Relaxed crystal structures

RbNbOCl4 (P4), relaxed in r2SCAN:
{"group": "P4", "cell": {"a": 6.926, "c": 4.041}, "sites": [["Rb", "1b", 0.5, 0.5, 0.5], ["Nb", "1a", 0, 0, 0.0744], ["O", "1a", 0, 0, 0.5056], ["Cl", "4d", 0.2975, 0.1717, -0.0003]]}

RbNbS2 (P63/mmc), relaxed in r2SCAN:
{"group": "P6_3/mmc", "cell": {"a": 3.502, "c": 15.934}, "sites": [["Rb", "2a", 0, 0, 0], ["Nb", "2d", "1/3", "2/3", 0.75], ["S", "4f", "1/3", "2/3", 0.1547]]}

RbNbMo2S3 (P21/m), relaxed in PBE:
{"group": "P2_1/m", "cell": {"a": 9.137, "b": 4.452, "c": 9.431, "beta": 118.98}, "sites": [["Rb", "2e", 0.3274, 0.25, 0.645], ["Nb", "2e", 0.1637, 0.25, 0.968], ["Mo", "2e", 0.0311, 0.25, 0.1779], ["Mo", "2e", 0.8208, 0.25, 0.8515], ["S", "2e", 0.3407, 0.25, 0.277], ["S", "2e", 0.7186, 0.25, 0.0573], ["S", "2e", 0.9446, 0.25, 0.6658]]}

RbNbMo2Te3 (P21/m), relaxed in PBE:
{"group": "P2_1/m", "cell": {"a": 10.064, "b": 4.699, "c": 10.217, "beta": 119.21}, "sites": [["Rb", "2e", 0.3315, 0.25, 0.6563], ["Nb", "2e", 0.1475, 0.25, 0.9707], ["Mo", "2e", 0.0256, 0.25, 0.1575], ["Mo", "2e", 0.8403, 0.25, 0.8691], ["Te", "2e", 0.3477, 0.25, 0.2911], ["Te", "2e", 0.7064, 0.25, 0.0596], ["Te", "2e", 0.9408, 0.25, 0.6525]]}

RbNb2MoRe3Te6 (Pm), relaxed in r2SCAN:
{"group": "Pm", "cell": {"a": 10.025, "b": 4.583, "c": 10.009, "beta": 120.63}, "sites": [["Rb", "1b", 0.6667, 0.5, 0.3333], ["Mo", "1a", 0.1321, 0, 0.973], ["Nb", "1a", 0.0236, 0, 0.1732], ["Nb", "1a", 0.8202, 0, 0.8556], ["Re", "1b", 0.8572, 0.5, 0.0288], ["Re", "1b", 0.9658, 0.5, 0.8375], ["Re", "1b", 0.1582, 0.5, 0.1346], ["Te", "1a", 0.3536, 0, 0.2941], ["Te", "1a", 0.6917, 0, 0.0554], ["Te", "1a", 0.9453, 0, 0.6485], ["Te", "1b", 0.6433, 0.5, 0.7086], ["Te", "1b", 0.2791, 0.5, 0.9396], ["Te", "1b", 0.0624, 0.5, 0.3524]]}

RbNb2WRe3Te6 (Pm), relaxed in r2SCAN:
{"group": "Pm", "cell": {"a": 10.033, "b": 4.576, "c": 10.01, "beta": 120.51}, "sites": [["Rb", "1b", 0.6667, 0.5, 0.3333], ["W", "1a", 0.1304, 0, 0.9728], ["Nb", "1a", 0.0231, 0, 0.1729], ["Nb", "1a", 0.8202, 0, 0.8551], ["Re", "1b", 0.8568, 0.5, 0.0284], ["Re", "1b", 0.9654, 0.5, 0.8363], ["Re", "1b", 0.1583, 0.5, 0.1349], ["Te", "1a", 0.3539, 0, 0.2941], ["Te", "1a", 0.6913, 0, 0.0552], ["Te", "1a", 0.9461, 0, 0.6474], ["Te", "1b", 0.6433, 0.5, 0.7085], ["Te", "1b", 0.2794, 0.5, 0.9388], ["Te", "1b", 0.0612, 0.5, 0.3519]]}
